Relaxed structures from a DFT study of N on O's site next to interstitial Cu in SiO2 (P3221)

They can include metastable forms and reference structures, such as a clean host or a free molecule. Learned potentials proposed many of the starting structures, and made any amorphous part.

A periodic cell (CuNO95Si48, charge +2, net moment 2 μB), relaxed in r2SCAN:
145
Lattice="-12.2978 4.2601 0 -2.4596 -12.7802 0 7.3787 4.2601 10.8319" pbc="T T T"
Si -6.094 -10.52 0.002
Si -10.968 -1.975 0.009
Si -6.053 -2.004 0.019
Si -8.498 2.248 0.024
Si -8.476 -6.333 0.076
Si -3.613 -6.235 0.058
O -11.944 -6.015 0.548
O -4.62 -10.236 0.601
O -2.113 -6.006 0.592
O -9.501 -1.761 0.623
O -4.585 -1.779 0.644
O -11.967 2.5 0.588
O -7.025 -6.145 0.723
O -7.036 2.489 0.651
O -2.17 -10.877 1.068
O -11.975 -2.511 1.141
O -9.531 -6.833 1.184
O -7.052 -2.509 1.189
O -2.121 -2.51 1.171
O -4.584 1.745 1.203
O -9.506 1.779 1.192
O -4.549 -6.732 1.269
Si -3.627 -10.724 1.773
Si -11 -6.539 1.779
Si -1.139 -6.519 1.781
Si -8.516 -2.269 1.814
Si -3.581 -2.268 1.809
Si -10.992 1.994 1.776
Si -6.049 1.992 1.829
Si -6.017 -6.553 1.918
O -11.606 -7.902 2.378
O -1.678 -7.914 2.377
O -9.068 -3.646 2.44
O -11.491 0.58 2.375
O -1.662 0.658 2.409
O -4.107 -3.645 2.466
O -6.582 0.615 2.481
O -6.486 -7.935 2.601
O -10.946 -5.409 2.926
O -3.55 -9.641 2.962
O -5.999 -5.381 3.031
O -1.082 -5.415 2.952
O -8.463 -1.154 2.983
O 1.301 -1.151 2.952
O -3.51 -1.143 2.971
O -5.989 3.12 2.983
Si -2.6 -8.49 3.577
Si -10.02 -4.265 3.593
Si -0.128 -4.265 3.555
Si -5.034 -4.245 3.641
Si -7.554 0.014 3.616
Si -2.58 0.022 3.579
Si -10.07 4.278 3.564
Si -7.53 -8.538 3.679
O -1.044 -3.074 4.143
O -3.528 -7.326 4.195
O -10.972 -3.121 4.216
O -8.51 1.157 4.233
O 1.314 1.185 4.193
O -8.48 -7.378 4.265
O -5.932 -3.067 4.3
O -3.546 1.126 4.265
O -9.137 3.672 4.738
O -1.665 -9.088 4.751
O -9.097 -4.877 4.771
O 0.775 -4.865 4.751
O -4.113 -4.839 4.828
O -6.641 -0.581 4.83
O -1.638 -0.579 4.754
O -4.241 3.583 4.914
Si -1.109 -1.987 5.321
Si -3.602 -6.261 5.406
Si 1.275 -6.263 5.382
Si -8.556 -6.25 5.422
Si -6.136 -1.974 5.445
Si -8.608 2.296 5.366
Si 1.309 2.295 5.371
Si -3.652 2.195 5.461
O -7.087 -6 6.049
O -9.546 -1.778 6.004
O 2.773 2.483 6.014
O -7.127 2.579 5.981
O -2.154 -6.034 6.065
O 0.3 -1.772 6.056
O -2.235 2.416 6.172
O -4.718 -1.656 6.252
O -2.175 -2.562 6.421
O -4.626 -6.807 6.532
O 0.307 1.8 6.541
O 0.309 -6.749 6.579
O -7.109 -2.486 6.623
O 2.769 -2.477 6.592
O -4.709 1.62 6.612
O -7.077 6.022 6.602
Si -6.078 -6.555 7.179
Si -1.15 -6.526 7.228
Si -3.563 -2.398 7.155
Si -8.608 -2.293 7.2
Si 1.296 -2.264 7.23
Si -1.109 2.01 7.25
Si 3.744 1.991 7.212
Si -6.167 2.117 7.151
O 3.221 0.601 7.849
O -6.697 0.67 7.819
O -4.16 4.843 7.812
O -1.656 -7.911 7.88
O 3.192 -7.924 7.855
O -4.089 -3.718 7.862
O 0.795 -3.656 7.866
O -1.519 0.588 7.946
Cu -5.052 -0.262 8.146
O -5.977 -5.467 8.375
O -1.107 -5.39 8.38
O 3.734 -5.406 8.365
N -3.452 -1.12 8.363
O 1.343 -1.148 8.396
O -6.047 3.135 8.369
O -1.063 3.111 8.419
O 3.78 3.102 8.388
Si 2.258 -8.538 9.031
Si -5.048 -4.344 9.031
Si -0.158 -4.262 9.024
Si 4.634 -4.272 9.013
Si 2.292 -0.002 9.025
Si -5.079 4.28 9.008
Si -0.121 4.262 9.055
Si -2.397 0.039 9.16
O -5.979 -3.163 9.622
O -1.082 -3.081 9.646
O 1.342 -7.374 9.667
O -3.494 1.118 9.672
O 1.363 1.14 9.679
O -6.012 5.411 9.65
O -1.075 5.397 9.686
O 3.8 -3.17 9.771
O -6.404 -0.654 9.877
O -4.136 3.621 10.141
O -4.102 -4.887 10.205
O 0.741 -4.874 10.215
O 3.229 -0.641 10.182
O 0.805 3.647 10.225
O 5.677 3.644 10.187
O -1.581 -0.62 10.346
Si -6.024 -2.025 10.76
Si 6.229 2.268 10.82

A periodic cell (CuNO95Si48, charge +1, net moment 1 μB), relaxed in r2SCAN:
145
Lattice="-12.2978 4.2601 0 -2.4596 -12.7802 0 7.3787 4.2601 10.8319" pbc="T T T"
Si -6.089 -10.522 0.009
Si -3.64 -6.238 0.016
Si -10.96 -1.976 0
Si -6.079 -1.987 0.003
Si -1.164 -1.968 0.006
Si -8.52 2.285 0.025
Si -8.53 -6.339 0.059
O -4.621 -10.279 0.636
O -12.008 -6.007 0.613
O -2.148 -6.017 0.582
O -4.613 -1.769 0.635
O -11.989 2.514 0.618
O -7.069 -6.163 0.702
O -9.531 -1.706 0.685
O -7.06 2.515 0.667
O -2.177 -11.018 1.139
O -11.997 -2.529 1.106
O -9.568 -6.847 1.183
O -4.582 -6.782 1.206
O -7.077 -2.504 1.166
O -2.151 -2.495 1.171
O -4.607 1.745 1.188
O -9.522 1.788 1.189
Si -3.629 -10.781 1.81
Si -11.031 -6.545 1.792
Si -1.154 -6.533 1.753
Si -8.528 -2.267 1.825
Si -3.619 -2.275 1.802
Si -11.002 1.994 1.788
Si -6.067 1.987 1.826
Si -6.043 -6.599 1.866
O -11.611 -7.915 2.411
O -1.702 -7.914 2.376
O -9.072 -3.659 2.431
O -4.146 -3.664 2.433
O -11.491 0.575 2.379
O -6.596 0.601 2.459
O -1.704 0.625 2.469
O -6.507 -7.984 2.551
O -1.08 -5.426 2.925
O -3.546 -9.671 2.981
O -10.941 -5.431 2.956
O -6.002 -5.449 2.996
O -8.442 -1.182 3.021
O -3.563 -1.165 2.978
O 1.29 -1.163 2.973
O -5.997 3.088 3.009
Si -2.605 -8.504 3.58
Si -10.01 -4.279 3.594
Si -5.072 -4.284 3.603
Si -0.132 -4.282 3.55
Si -7.518 -0.016 3.63
Si -2.625 -0.027 3.624
Si -10.083 4.266 3.584
Si -7.525 -8.556 3.667
O -1.047 -3.1 4.149
O -3.542 -7.359 4.223
O -10.959 -3.137 4.222
O -6.042 -3.146 4.221
O 1.305 1.167 4.231
O -8.451 -7.383 4.264
O -8.462 1.131 4.264
O -3.584 1.089 4.307
O -1.641 -9.089 4.738
O 0.782 -4.886 4.739
O -9.148 3.646 4.748
O -9.076 -4.883 4.768
O -4.133 -4.861 4.785
O -6.568 -0.62 4.805
O -1.701 -0.645 4.798
O -4.211 3.583 4.896
Si -8.536 -6.254 5.42
Si -3.608 -6.257 5.406
Si 1.292 -6.274 5.382
Si -6.084 -2.047 5.391
Si -1.132 -2.046 5.363
Si -8.613 2.277 5.382
Si 1.31 2.3 5.386
Si -3.652 2.195 5.467
O -2.15 -6.027 6.049
O -9.529 -1.791 6.001
O -4.605 -1.848 6.034
O 0.305 -1.784 6.041
O 2.78 2.484 6.02
O -7.156 2.606 6.025
O -7.077 -5.996 6.061
O -2.248 2.386 6.2
O -2.123 -2.663 6.485
O -4.618 -6.772 6.559
O 0.312 -6.755 6.572
O -7.069 -2.494 6.593
O 2.755 -2.505 6.591
O -4.753 1.665 6.611
O 0.308 1.843 6.564
O -7.069 6.013 6.589
Si -6.069 -6.52 7.21
Si -1.149 -6.525 7.215
Si -3.544 -2.386 7.172
Si -8.556 -2.277 7.188
Si 1.288 -2.265 7.23
Si 3.76 1.998 7.212
Si -6.213 2.15 7.208
Si -1.112 2 7.29
Cu -4.857 -0.049 7.758
O -4.145 4.87 7.839
O -1.667 -7.907 7.864
O 3.232 -7.901 7.864
O -4.1 -3.727 7.858
O 0.784 -3.648 7.88
O 3.236 0.616 7.863
O -6.655 0.694 7.879
O -1.46 0.589 7.987
O 3.781 -5.377 8.327
N -3.495 -1.101 8.292
O -5.998 -5.432 8.404
O -1.09 -5.412 8.385
O 1.351 -1.133 8.38
O -1.092 3.149 8.419
O 3.815 3.121 8.374
O -6.059 3.194 8.39
Si 2.283 -8.513 9.025
Si -5.063 -4.283 9.036
Si -0.163 -4.269 9.034
Si 2.281 0.016 9.024
Si -5.069 4.312 9.035
Si -0.14 4.29 9.047
Si 4.661 -4.261 9.05
Si -2.458 -0.018 9.101
O -6.001 -3.107 9.627
O 1.348 -7.361 9.657
O -1.113 -3.123 9.66
O 3.763 -3.097 9.664
O -3.423 1.174 9.656
O 1.35 1.172 9.65
O -6.011 5.447 9.661
O -1.073 5.444 9.676
O -6.615 -0.625 10.129
O 0.759 -4.872 10.218
O -4.139 -4.849 10.23
O 3.193 -0.607 10.21
O -4.144 3.644 10.171
O 0.785 3.672 10.219
O 5.674 3.671 10.205
O -1.632 -0.646 10.322
Si -6.087 -2.01 10.81

A periodic cell (CuNO95Si48), relaxed in r2SCAN:
145
Lattice="-12.2978 4.2601 0 -2.4596 -12.7802 0 7.3787 4.2601 10.8319" pbc="T T T"
Si -6.086 -10.523 0.005
Si -13.505 -6.293 0.001
Si -8.526 -6.264 0.011
Si -3.647 -6.224 0.016
Si -6.088 -1.984 0.001
Si -1.168 -1.975 0.022
Si -8.523 2.298 0.004
O -2.152 -6.017 0.58
O -4.622 -1.761 0.634
O -4.626 -10.295 0.653
O -7.064 -6.104 0.671
O -12.067 -5.996 0.66
O -9.537 -1.69 0.715
O -12.005 2.522 0.655
O -7.068 2.523 0.663
O -9.576 -6.76 1.136
O -11.999 -2.534 1.094
O -2.195 -11.102 1.157
O -4.586 -6.743 1.218
O -7.078 -2.501 1.168
O -2.171 -2.492 1.181
O -4.62 1.746 1.171
O -9.527 1.788 1.161
Si -1.15 -6.529 1.747
Si -3.636 -10.812 1.825
Si -6.064 -6.564 1.841
Si -11.029 -6.521 1.785
Si -8.526 -2.262 1.837
Si -3.639 -2.268 1.812
Si -10.99 2.001 1.798
Si -6.074 1.993 1.821
O -11.547 -7.912 2.421
O -1.706 -7.898 2.389
O -9.064 -3.655 2.444
O -4.175 -3.656 2.438
O -11.476 0.588 2.401
O -6.549 -7.963 2.479
O -6.599 0.605 2.452
O -1.724 0.61 2.495
O -1.067 -5.415 2.914
O -3.53 -9.681 2.974
O -10.939 -5.422 2.966
O -6.033 -5.442 2.999
O -8.426 -1.183 3.037
O -3.591 -1.157 2.984
O 1.349 -1.158 2.981
O -5.995 3.093 3.004
Si -7.512 -8.544 3.638
Si -2.602 -8.511 3.585
Si -10.003 -4.277 3.603
Si -5.098 -4.281 3.612
Si -0.129 -4.274 3.56
Si -7.493 -0.02 3.644
Si -10.016 4.263 3.596
Si -2.653 -0.03 3.655
O -3.545 -7.385 4.249
O -6.075 -3.156 4.236
O -10.954 -3.135 4.231
O -1.052 -3.105 4.167
O 1.36 1.157 4.242
O -8.439 -7.378 4.255
O -8.433 1.126 4.284
O -3.593 1.106 4.316
O -1.622 -9.1 4.728
O 0.787 -4.886 4.744
O -9.073 -4.886 4.778
O -4.145 -4.886 4.767
O -1.726 -0.665 4.813
O -6.529 -0.622 4.797
O -9.079 3.642 4.758
O -4.133 3.628 4.819
Si -8.524 -6.259 5.42
Si -3.619 -6.265 5.416
Si 1.3 -6.271 5.388
Si -1.154 -2.059 5.395
Si -6.038 -2.041 5.406
Si -8.566 2.268 5.413
Si 1.334 2.297 5.39
Si -3.63 2.24 5.463
O -4.54 -1.915 5.969
O -9.52 -1.798 6.003
O 0.302 -1.78 6.037
O 2.804 2.504 6.022
O -7.072 -5.996 6.07
O -2.156 -6.031 6.052
O -2.179 2.448 6.115
O -7.126 2.558 6.087
O -2.109 -2.69 6.526
O -4.623 -6.77 6.58
O 0.314 -6.744 6.576
O -7.048 -2.464 6.606
O 2.752 -2.502 6.587
O -4.683 1.792 6.621
O 0.338 1.846 6.571
O -7.057 6.001 6.587
Si -6.077 -6.524 7.232
Si -1.149 -6.514 7.218
Si -3.547 -2.365 7.21
Si -8.537 -2.267 7.192
Si 1.287 -2.258 7.222
Si 3.775 2 7.211
Si -6.133 2.096 7.248
Si -1.113 2.008 7.252
O -4.151 -3.765 7.791
O -4.165 4.864 7.844
O -1.652 -7.901 7.867
O -9.041 -3.639 7.868
O 0.791 -3.644 7.875
O -1.501 0.606 7.915
O 3.234 0.625 7.859
O -6.667 0.68 7.934
Cu -5.081 -0.342 8.171
O 3.749 -5.372 8.335
O -6.019 -5.448 8.436
O -1.086 -5.402 8.388
N -3.483 -1.207 8.395
O 1.357 -1.128 8.375
O 3.839 3.122 8.373
O -6.057 3.16 8.441
O -1.088 3.156 8.391
Si 2.304 -8.511 9.025
Si -5.067 -4.273 9.012
Si -0.156 -4.256 9.033
Si -2.496 -0.037 9.031
Si 2.281 0.023 9.019
Si -0.143 4.289 9.033
Si 4.625 -4.26 9.076
Si -5.071 4.291 9.051
O -6.011 -3.109 9.633
O 1.351 1.179 9.646
O 1.362 -7.364 9.654
O -1.091 -3.11 9.664
O 3.718 -3.089 9.675
O -3.392 1.193 9.651
O -6.005 5.436 9.684
O -1.069 5.453 9.659
O 0.774 -4.874 10.205
O -4.135 -4.837 10.21
O -6.748 -0.648 10.233
O 3.199 -0.587 10.207
O -4.125 3.659 10.193
O 0.773 3.672 10.215
O 5.682 3.665 10.211
O -1.559 -0.57 10.252
Si -3.568 2.278 10.824
